Relaxed surfaces of CuIr (R-3m)

Miller indices refer to the conventional cell with roughly a = 2.7 Å, c = 12.7 Å. A slab's termination, or an adsorbate's site, needn't be the most stable one. Unless it was free, the lattice is the bulk crystal's, which may come from another functional.

A (0001) slab (2 Cu and 2 Ir atoms, net moment 0.8 μB), relaxed in r2SCAN with the first 2 atoms held:
4
Lattice="2.674 0 0 -1.337 2.3157 0 0 0 20.6729" pbc="T T F"
Ir 0 0 5.935
Cu 1.337 0.772 8.028
Ir 0 1.544 10.158
Cu 0 0 12.249

A (0001) slab with H2O added as an adsorbate (14 Cu, 2 H, 14 Ir and 1 O atoms, net moment 5.1 μB), relaxed in r2SCAN with the first 14 atoms held:
31
Lattice="-1.337 6.9472 0 -6.685 2.3157 0 0 0 20.6729" pbc="T T F"
Ir 0 0 5.935
Ir -4.011 2.316 5.935
Ir -1.337 2.316 5.935
Ir -5.348 4.631 5.935
Ir -2.674 4.631 5.935
Ir -6.685 6.947 5.935
Ir -4.011 6.947 5.935
Cu -1.337 0.772 8.028
Cu -5.348 3.088 8.028
Cu -2.674 3.088 8.028
Cu -6.685 5.403 8.028
Cu -4.011 5.403 8.028
Cu -1.337 5.403 8.028
Cu -5.348 7.719 8.028
Ir -6.688 3.858 10.133
Ir -4.012 3.863 10.132
Ir -1.337 3.859 10.101
Ir -6.681 8.49 10.136
Ir -2.673 1.542 10.193
Ir -5.346 6.178 10.191
Ir -2.673 6.174 10.211
Cu -6.632 2.335 12.248
Cu -4.045 2.35 12.238
Cu -1.287 2.36 12.234
Cu -5.357 4.59 12.238
Cu -2.66 4.554 12.241
Cu -6.754 6.963 12.229
Cu -3.999 6.938 12.319
O -4.147 7.021 14.43
H -2.907 1.02 14.609
H -5.021 6.641 14.604

A (0001) slab with NH3 added as an adsorbate (14 Cu, 3 H, 14 Ir and 1 N atoms, net moment 5.4 μB), relaxed in r2SCAN with the first 14 atoms held:
32
Lattice="-1.337 6.9472 0 -6.685 2.3157 0 0 0 20.6729" pbc="T T F"
Ir 0 0 5.935
Ir -4.011 2.316 5.935
Ir -1.337 2.316 5.935
Ir -5.348 4.631 5.935
Ir -2.674 4.631 5.935
Ir -6.685 6.947 5.935
Ir -4.011 6.947 5.935
Cu -1.337 0.772 8.028
Cu -5.348 3.088 8.028
Cu -2.674 3.088 8.028
Cu -6.685 5.403 8.028
Cu -4.011 5.403 8.028
Cu -1.337 5.403 8.028
Cu -5.348 7.719 8.028
Ir -6.681 3.857 10.13
Ir -1.341 3.858 10.13
Ir -5.348 6.18 10.13
Ir -2.674 6.175 10.1
Ir -2.676 1.543 10.206
Ir -4.009 3.858 10.206
Ir -6.684 8.494 10.206
Cu -0.081 0.029 12.238
Cu -1.281 2.335 12.24
Cu -5.392 4.671 12.24
Cu -2.607 4.689 12.237
Cu -6.696 6.89 12.24
Cu -3.995 6.862 12.238
Cu -4.009 2.317 12.347
N -4.007 2.322 14.365
H -4.786 1.776 14.721
H -3.143 1.921 14.716
H -4.09 3.271 14.713

A (0001) slab with NH3 added as an adsorbate (14 Cu, 3 H, 14 Ir and 1 N atoms), relaxed in r2SCAN with the first 14 atoms held:
32
Lattice="-1.337 6.9472 0 -6.685 2.3157 0 0 0 20.6729" pbc="T T F"
Cu 0 0 5.936
Cu -4.011 2.316 5.936
Cu -1.337 2.316 5.936
Cu -5.348 4.631 5.936
Cu -2.674 4.631 5.936
Cu -6.685 6.947 5.936
Cu -4.011 6.947 5.936
Ir -2.674 1.544 8.028
Ir -6.685 3.86 8.028
Ir -4.011 3.86 8.028
Ir -1.337 3.86 8.028
Ir -5.348 6.175 8.028
Ir -2.674 6.175 8.028
Ir -6.685 8.491 8.028
Cu -5.348 3.088 10.134
Cu -2.676 3.087 10.143
Cu -6.683 5.402 10.143
Cu -1.336 5.406 10.143
Cu -1.375 0.75 10.174
Cu -4.011 5.448 10.174
Cu -5.309 7.697 10.174
Ir -6.669 2.312 12.225
Ir -4.016 2.332 12.225
Ir -1.337 2.324 12.223
Ir -5.359 4.62 12.225
Ir -2.667 4.627 12.223
Ir -6.692 6.943 12.223
Ir -4.011 6.947 12.457
N -4.011 6.947 14.542
H -4.285 6.027 14.872
H -3.077 7.17 14.872
H -4.671 7.645 14.872
